Relaxed surfaces of Hf2Nb2GaAlMn6 (P-3m1)

Miller indices refer to the conventional cell with roughly a = 5.1 Å, c = 8.3 Å. A slab's termination, or an adsorbate's site, needn't be the most stable one. Unless it was free, the lattice is the bulk crystal's, which may come from another functional.

A (0001) slab (2 Al, 2 Ga, 4 Hf, 12 Mn and 4 Nb atoms, net moment 0.6 μB), relaxed in r2SCAN with the first 10 atoms held:
24
Lattice="5.0402 0 0 2.3828 4.4414 0 0 0 30.9723" pbc="T T F"
Nb 2.446 1.464 12.144
Mn 4.911 1.477 13.705
Mn 3.624 3.629 13.705
Mn 6.057 3.624 13.678
Hf 2.411 1.443 15.19
Ga 7.336 4.389 15.782
Hf 4.837 2.894 16.374
Mn 1.191 0.713 17.886
Mn 3.625 0.708 17.859
Mn 2.337 2.86 17.859
Ga 0.014 0.008 7.513
Hf 4.965 2.971 8.109
Mn 3.742 0.747 9.563
Mn 1.299 0.777 9.62
Mn 2.428 2.944 9.563
Nb 4.906 2.935 11.095
Al 7.371 4.41 11.647
Nb 4.816 2.882 19.428
Al 7.32 4.38 19.934
Nb 2.372 1.419 20.409
Mn 4.828 1.404 22.044
Mn 3.52 3.591 22.044
Mn 5.992 3.585 21.98
Hf 2.319 1.387 23.217

A (10-10) slab (3 Al, 3 Ga, 6 Hf, 18 Mn and 6 Nb atoms), relaxed in r2SCAN:
36
Lattice="5.1757 0 0 0 8.2826 0 0 0 26.681" pbc="T T F"
Mn 2.588 6.042 7.355
Hf 0 7.621 7.626
Nb 0 4.637 7.952
Mn 1.234 1.992 8.291
Mn 3.941 1.992 8.291
Ga 2.588 8.176 8.974
Al 2.588 4.095 9.108
Mn 1.258 6.147 9.71
Mn 3.917 6.147 9.71
Hf 0 0.465 10.417
Nb 0 3.581 10.442
Mn 2.588 1.996 10.529
Mn 0 6.104 11.821
Hf 2.588 7.592 11.913
Nb 2.588 4.558 11.96
Mn 1.333 1.973 12.603
Mn 3.843 1.973 12.603
Al 0 4.035 13.34
Ga 0 8.177 13.34
Mn 1.333 6.097 14.077
Mn 3.843 6.097 14.077
Nb 2.588 3.513 14.72
Hf 2.588 0.479 14.767
Mn 0 1.967 14.859
Nb 0 4.489 16.238
Mn 2.588 6.074 16.151
Hf 0 7.605 16.264
Mn 1.258 1.923 16.97
Mn 3.917 1.923 16.97
Al 2.588 3.975 17.573
Ga 2.588 8.177 17.706
Mn 1.234 6.078 18.39
Mn 3.941 6.078 18.39
Nb 0 3.434 18.729
Hf 0 0.451 19.054
Mn 2.588 2.028 19.326

A (10-11) slab (3 Al, 3 Ga, 6 Hf, 18 Mn and 6 Nb atoms, net moment 2.2 μB), relaxed in r2SCAN with the first 12 atoms held:
36
Lattice="5.1757 0 0 2.5878 9.3908 0 0 0 25.8722" pbc="T T F"
Mn 1.254 3.128 11.314
Mn 3.922 3.128 11.314
Ga 2.588 5.313 11.632
Mn 3.922 7.499 11.951
Mn 6.43 7.499 11.951
Nb 2.588 0.713 12.522
Mn 5.176 2.121 13.141
Hf 5.176 5.169 13.158
Al 2.588 8.989 13.54
Hf 2.588 3.419 13.921
Mn 2.588 6.467 13.939
Nb 5.176 7.874 14.558
Mn 3.913 5.022 7.518
Mn 6.438 5.022 7.518
Ga 5.176 7.256 7.731
Mn 1.256 0.129 8.138
Mn 3.92 0.129 8.138
Nb 5.176 2.598 8.888
Hf 2.588 7.145 9.201
Mn 2.588 4.158 9.354
Al 2.588 1.63 9.775
Hf 5.176 5.438 10.107
Mn 5.176 8.463 10.097
Nb 5.176 0.519 10.761
Mn 1.321 1.094 15.152
Mn 3.855 1.094 15.152
Ga 5.176 3.288 15.439
Mn 3.855 5.457 15.8
Mn 6.496 5.457 15.8
Nb 2.588 8.08 16.239
Mn 2.588 0.145 17.037
Hf 2.588 3.09 16.986
Al 5.176 7.03 17.358
Hf 5.176 1.36 17.641
Mn 5.176 4.356 17.864
Nb 2.588 5.933 17.91

A (11-20) slab (5 Al, 5 Ga, 10 Hf, 30 Mn and 10 Nb atoms), relaxed in r2SCAN:
60
Lattice="8.2826 0 0 0.0531 8.8868 0 0 0 27.549" pbc="T T F"
Mn 5.792 4.866 7.435
Mn 2.347 3.957 7.481
Ga 8.237 0.045 8.736
Hf 7.724 2.938 8.746
Mn 6.205 7.379 8.71
Al 4.109 0.028 8.753
Mn 2.051 1.538 8.754
Hf 0.589 5.961 8.765
Nb 4.62 2.904 9.018
Nb 3.657 5.915 8.957
Mn 2.06 3.772 9.946
Mn 6.215 5.241 9.924
Mn 6.179 0.825 10.013
Mn 2.093 8.113 9.979
Hf 0.547 1.591 11.239
Ga 8.277 4.52 11.239
Nb 3.6 1.59 11.265
Mn 6.204 3.016 11.259
Al 4.139 4.511 11.322
Mn 2.076 6.012 11.301
Nb 4.658 7.438 11.287
Hf 7.724 7.464 11.266
Mn 2.091 8.249 12.441
Mn 6.142 0.894 12.455
Mn 6.213 5.346 12.541
Mn 2.058 3.784 12.597
Al 4.087 0.156 13.777
Ga 8.228 0.156 13.777
Mn 2.031 1.663 13.795
Nb 4.606 3.1 13.801
Hf 7.656 3.107 13.792
Hf 0.571 6.091 13.761
Nb 3.621 6.098 13.752
Mn 6.196 7.535 13.758
Mn 2.015 3.852 15.011
Mn 6.169 5.414 14.956
Mn 6.136 0.95 15.112
Mn 2.085 8.304 15.098
Al 4.088 4.688 16.231
Hf 0.503 1.735 16.287
Nb 3.568 1.76 16.266
Mn 6.151 3.186 16.253
Ga 8.233 4.678 16.314
Mn 2.023 6.182 16.295
Nb 4.627 7.608 16.288
Hf 7.679 7.607 16.313
Mn 2.048 8.373 17.54
Mn 6.133 1.086 17.574
Mn 2.012 3.957 17.628
Mn 6.167 5.426 17.607
Nb 3.608 6.294 18.536
Nb 4.57 3.284 18.596
Al 4.065 0.284 18.801
Ga 8.22 0.267 18.816
Mn 2.021 1.819 18.842
Hf 7.639 3.237 18.788
Hf 0.503 6.26 18.807
Mn 6.176 7.661 18.798
Mn 2.435 4.332 20.118
Mn 5.879 5.241 20.072

A (11-22) slab (5 Al, 5 Ga, 10 Hf, 30 Mn and 10 Nb atoms), relaxed in r2SCAN:
60
Lattice="8.887 0 0 0.1062 9.7403 0 0 0 25.6735" pbc="T T F"
Mn 2.825 0.452 7.524
Mn 8.201 4.57 8.447
Mn 3.456 4.775 8.376
Hf 5.915 6.662 8.369
Al 4.375 2.23 8.537
Ga 8.804 7.055 8.509
Mn 0.621 9.605 8.48
Nb 7.264 1.804 8.638
Mn 5.164 9.512 8.558
Hf 2.835 7.59 8.866
Nb 1.42 2.468 9.057
Mn 5.829 4.058 9.521
Mn 7.303 8.835 9.671
Nb 2.736 0.462 10.432
Hf 1.378 5.273 10.418
Mn 7.951 3.317 10.632
Mn 5.065 8.212 10.63
Mn 3.5 3.323 10.675
Ga 4.32 5.769 10.695
Mn 0.663 8.155 10.733
Al 8.703 0.849 10.79
Nb 5.756 1.287 10.971
Hf 7.243 6.259 10.988
Mn 1.317 2.667 11.765
Mn 2.784 7.535 11.761
Hf 5.725 3.909 12.517
Nb 7.225 8.897 12.552
Mn 3.438 2.01 12.747
Ga 8.681 4.439 12.836
Mn 0.593 6.881 12.782
Al 4.29 9.309 12.836
Mn 7.881 1.996 12.89
Mn 5.036 6.867 12.925
Nb 1.355 9.721 13.119
Hf 2.75 4.968 13.155
Mn 5.69 1.341 13.911
Mn 7.157 6.21 13.907
Hf 1.232 2.618 14.685
Nb 2.719 7.591 14.701
Mn 7.811 0.723 14.938
Al 8.658 8.029 14.881
Mn 3.41 0.665 15.042
Ga 4.154 3.108 14.977
Mn 0.524 5.56 15.041
Mn 4.975 5.554 14.997
Nb 5.738 8.415 15.239
Hf 7.097 3.604 15.254
Mn 1.172 0.042 16.001
Mn 2.645 4.818 16.152
Nb 7.055 6.409 16.615
Hf 5.64 1.287 16.806
Nb 1.21 7.074 17.034
Al 4.1 6.648 17.135
Mn 3.417 9.106 17.114
Ga 8.557 1.822 17.163
Mn 0.273 4.307 17.225
Mn 7.959 9.012 17.191
Hf 2.559 2.215 17.303
Mn 5.019 4.102 17.297
Mn 5.649 8.425 18.148

A (10-13) slab (5 Al, 5 Ga, 10 Hf, 30 Mn and 10 Nb atoms, net moment 1.2 μB), relaxed in r2SCAN with the first 19 atoms held:
60
Lattice="5.1757 0 0 2.5878 15.479 0 0 0 26.3098" pbc="T T F"
Hf 2.588 10.947 11.07
Mn 3.842 13.57 11.168
Mn 6.51 13.57 11.168
Nb 2.588 0.787 11.308
Mn 5.176 4.65 11.867
Ga 2.588 8.171 12.128
Mn 5.176 11.692 12.389
Nb 5.176 0.076 12.949
Mn 1.334 2.772 13.089
Mn 3.842 2.772 13.089
Hf 2.588 5.395 13.186
Al 5.176 14.084 13.285
Hf 5.176 7.293 13.384
Mn 3.922 9.916 13.482
Mn 6.43 9.916 13.482
Nb 2.588 12.612 13.622
Mn 2.588 0.996 14.182
Ga 5.176 4.517 14.442
Mn 2.588 8.038 14.703
Mn 2.588 3.509 7.638
Ga 2.588 15.346 7.596
Mn 3.876 10.028 8.441
Mn 6.475 10.028 8.441
Al 2.588 5.857 8.607
Nb 5.176 7.124 8.673
Hf 2.588 12.812 8.731
Hf 5.176 14.69 8.802
Mn 1.288 1.751 8.852
Mn 3.888 1.751 8.852
Nb 5.176 4.37 9.113
Mn 2.588 8.264 9.566
Ga 5.176 11.9 9.709
Mn 2.588 15.362 10.159
Nb 2.588 3.742 10.656
Mn 1.27 6.419 10.774
Mn 3.905 6.419 10.774
Hf 5.176 9.074 10.869
Al 5.176 2.268 11.004
Nb 5.176 11.898 15.267
Mn 3.84 14.594 15.414
Mn 6.512 14.594 15.414
Hf 5.176 1.731 15.497
Al 2.588 10.447 15.542
Hf 2.588 3.615 15.709
Mn 1.318 6.262 15.802
Mn 3.858 6.262 15.802
Nb 5.176 8.928 15.921
Mn 2.588 12.781 16.629
Ga 2.588 0.783 16.854
Mn 5.176 4.401 17.013
Nb 2.588 8.291 17.469
Mn 3.899 10.874 17.683
Mn 6.452 10.874 17.683
Hf 5.176 13.457 17.675
Hf 2.588 15.33 17.766
Nb 2.588 5.552 17.912
Al 5.176 6.815 17.968
Mn 1.285 2.624 18.144
Mn 3.891 2.624 18.144
Mn 5.176 9.146 18.971

A (01-12) slab (4 Al, 4 Ga, 8 Hf, 24 Mn and 8 Nb atoms), relaxed in r2SCAN:
48
Lattice="5.1757 0 0 0 11.9024 0 0 0 26.7324" pbc="T T F"
Nb 0 5.477 7.853
Mn 1.284 7.879 7.881
Mn 3.892 7.879 7.881
Mn 0 2.505 8.328
Hf 2.588 10.485 8.394
Ga 0 0.014 8.732
Al 2.588 5.92 8.824
Mn 0 9.419 9.311
Hf 2.588 1.402 9.498
Mn 1.259 3.995 9.876
Mn 3.917 3.995 9.876
Nb 0 6.597 10.23
Nb 2.588 8.422 10.521
Mn 1.33 11.009 10.858
Mn 3.846 11.009 10.858
Hf 0 1.646 11.341
Mn 2.588 5.643 11.401
Al 0 9.06 11.848
Ga 2.588 3.095 11.882
Mn 2.588 0.579 12.336
Hf 0 4.505 12.442
Mn 1.335 7.124 12.845
Mn 3.841 7.124 12.845
Nb 2.588 9.729 13.197
Nb 0 11.492 13.535
Mn 1.253 2.194 13.887
Mn 3.923 2.194 13.887
Hf 2.588 4.813 14.29
Mn 0 8.739 14.396
Ga 0 6.224 14.85
Al 2.588 0.258 14.883
Mn 0 3.675 15.332
Hf 2.588 7.672 15.39
Mn 1.258 10.212 15.873
Mn 3.918 10.212 15.873
Nb 0 0.896 16.21
Nb 2.588 2.721 16.502
Mn 1.329 5.323 16.856
Mn 3.847 5.323 16.856
Hf 0 7.917 17.234
Mn 2.588 11.801 17.421
Al 0 3.399 17.909
Ga 2.588 9.305 18
Hf 0 10.736 18.338
Mn 2.588 6.814 18.404
Mn 1.304 1.439 18.851
Mn 3.871 1.439 18.851
Nb 2.588 3.842 18.879

A (20-21) slab (6 Al, 6 Ga, 12 Hf, 36 Mn and 12 Nb atoms, net moment 3.3 μB), relaxed in r2SCAN with the first 26 atoms held:
72
Lattice="5.1757 0 0 2.5878 17.1718 0 0 0 27.0395" pbc="T T F"
Al 2.588 2.867 11.195
Hf 2.588 16.229 11.672
Nb 5.176 11.744 12.041
Mn 2.588 0.496 12.145
Mn 3.922 9.076 12.063
Mn 6.43 9.076 12.063
Ga 2.588 6.875 12.238
Mn 2.588 13.254 12.332
Nb 5.176 2.006 12.436
Mn 1.254 4.674 12.414
Mn 3.922 4.674 12.414
Hf 5.176 14.693 12.805
Al 2.588 10.883 13.281
Hf 5.176 7.073 13.758
Nb 2.588 2.587 14.127
Mn 3.922 17.092 14.149
Mn 6.43 17.092 14.149
Mn 2.588 8.512 14.231
Ga 2.588 14.891 14.324
Mn 5.176 4.097 14.418
Nb 5.176 10.022 14.522
Mn 3.922 12.689 14.5
Mn 6.43 12.689 14.5
Hf 2.588 5.536 14.891
Al 5.176 1.727 15.367
Hf 5.176 15.088 15.844
Hf 2.588 0.25 7.643
Mn 5.176 1.96 7.802
Mn 3.847 10.152 7.926
Mn 6.505 10.152 7.926
Ga 5.176 7.822 8.011
Mn 5.176 14.517 8.004
Mn 1.273 5.488 8.138
Mn 3.903 5.488 8.138
Nb 2.588 12.748 8.222
Nb 2.588 3.037 8.512
Hf 2.588 15.957 8.642
Al 5.176 12.041 9.158
Hf 2.588 8.061 9.442
Mn 1.254 1.073 9.941
Mn 3.921 1.073 9.941
Nb 5.176 3.705 10.014
Mn 5.176 9.588 10.031
Ga 5.176 16.052 10.174
Mn 2.588 5.251 10.251
Mn 3.841 13.854 10.271
Mn 6.51 13.854 10.271
Nb 2.588 11.143 10.38
Hf 5.176 6.684 10.719
Nb 2.588 10.614 16.169
Mn 1.332 7.925 16.272
Mn 3.844 7.925 16.272
Mn 2.588 16.509 16.315
Ga 5.176 5.744 16.396
Mn 5.176 12.16 16.517
Nb 2.588 0.928 16.573
Mn 1.327 3.554 16.575
Mn 3.849 3.554 16.575
Hf 2.588 13.643 17.077
Al 5.176 9.723 17.399
Hf 2.588 5.907 17.924
Nb 5.176 1.535 18.21
Nb 2.588 9.015 18.339
Mn 3.902 16.137 18.35
Mn 6.449 16.137 18.35
Mn 5.176 7.285 18.55
Ga 5.176 13.885 18.517
Mn 3.845 11.586 18.636
Mn 6.506 11.586 18.636
Mn 2.588 3.122 18.65
Hf 5.176 4.38 18.956
Al 2.588 0.835 19.496
